Relaxed surfaces of MgF2 (Pbcn)

Miller indices refer to the conventional cell with roughly a = 4.6 Å, b = 5.6 Å, c = 5.1 Å. A slab's termination, or an adsorbate's site, needn't be the most stable one. Unless it was free, the lattice is the bulk crystal's, which may come from another functional.

A (110) slab (24 F and 12 Mg atoms), relaxed in r2SCAN:
36
Lattice="5.0449 0 0 0 7.2001 0 0 0 23.8258" pbc="T T F"
F 2.225 0.129 7.218
F 0.297 3.729 7.218
F 4.624 1.084 7.924
F 2.943 4.684 7.924
Mg 3.844 2.876 7.971
Mg 3.723 6.476 7.971
F 2.123 2.393 8.748
F 0.399 5.993 8.748
Mg 1.279 0.616 8.853
Mg 1.244 4.216 8.853
F 4.651 3.381 9.682
F 2.916 6.981 9.682
F 0.414 0.827 10.657
F 2.109 4.428 10.657
Mg 3.792 0.021 11.411
Mg 3.775 3.621 11.411
F 2.943 1.85 11.502
F 4.624 5.45 11.502
F 0.421 3.118 12.324
F 2.101 6.718 12.324
Mg 1.253 1.347 12.415
Mg 1.269 4.947 12.415
F 4.631 0.541 13.168
F 2.936 4.141 13.168
F 2.128 1.588 14.144
F 0.394 5.188 14.144
Mg 3.766 0.752 14.972
Mg 3.801 4.352 14.972
F 4.646 2.576 15.078
F 2.922 6.176 15.078
F 0.421 0.284 15.901
Mg 1.322 2.093 15.855
F 2.102 3.884 15.901
Mg 1.201 5.693 15.855
F 2.82 1.24 16.608
F 4.747 4.84 16.608

A (110) slab with CO added as an adsorbate (1 C, 24 F, 12 Mg and 1 O atoms), relaxed in r2SCAN with the first 24 atoms held:
38
Lattice="5.0449 0 0 0 7.2001 0 0 0 23.8258" pbc="T T F"
F 2.225 0.129 5.968
F 0.297 3.729 5.968
F 4.624 1.084 6.674
Mg 3.844 2.876 6.721
F 2.943 4.684 6.674
Mg 3.723 6.476 6.721
F 2.123 2.393 7.498
F 0.399 5.993 7.498
Mg 1.279 0.616 7.603
Mg 1.244 4.216 7.603
F 4.651 3.381 8.432
F 2.916 6.981 8.432
F 0.414 0.827 9.407
F 2.109 4.428 9.407
Mg 3.792 0.021 10.161
Mg 3.775 3.621 10.161
F 2.943 1.85 10.252
F 4.624 5.45 10.252
F 0.421 3.118 11.074
F 2.101 6.718 11.074
Mg 1.253 1.347 11.165
Mg 1.269 4.947 11.165
F 4.631 0.541 11.918
F 2.936 4.141 11.918
F 2.131 1.581 12.889
F 0.413 5.188 12.92
Mg 3.764 0.745 13.71
Mg 3.802 4.363 13.71
F 4.634 2.576 13.827
F 2.919 6.175 13.798
Mg 1.315 2.085 14.58
F 2.101 3.86 14.641
F 0.405 0.29 14.657
Mg 1.219 5.689 14.676
F 2.812 1.234 15.364
F 4.709 4.844 15.375
C 2.346 6.1 16.746
O 2.905 6.3 17.698

A (110) slab with CO added as an adsorbate (1 C, 24 F, 12 Mg and 1 O atoms), relaxed in r2SCAN with the first 24 atoms held:
38
Lattice="5.0449 0 0 0 7.2001 0 0 0 23.8258" pbc="T T F"
F 2.225 0.129 5.968
F 0.297 3.729 5.968
F 4.624 1.084 6.674
Mg 3.844 2.876 6.721
F 2.943 4.684 6.674
Mg 3.723 6.476 6.721
F 2.123 2.393 7.498
F 0.399 5.993 7.498
Mg 1.279 0.616 7.603
Mg 1.244 4.216 7.603
F 4.651 3.381 8.432
F 2.916 6.981 8.432
F 0.414 0.827 9.407
F 2.109 4.428 9.407
Mg 3.792 0.021 10.161
Mg 3.775 3.621 10.161
F 2.943 1.85 10.252
F 4.624 5.45 10.252
F 0.421 3.118 11.074
F 2.101 6.718 11.074
Mg 1.253 1.347 11.165
Mg 1.269 4.947 11.165
F 4.631 0.541 11.918
F 2.936 4.141 11.918
F 2.115 1.591 12.913
F 0.39 5.178 12.889
Mg 3.764 0.757 13.713
Mg 3.798 4.348 13.717
F 4.645 2.577 13.825
F 2.92 6.175 13.817
F 0.42 0.268 14.638
Mg 1.2 5.687 14.586
Mg 1.311 2.085 14.66
F 2.106 3.886 14.664
F 2.843 1.23 15.37
F 4.737 4.86 15.36
O 0.344 2.353 16.694
C 4.581 2.534 17.463
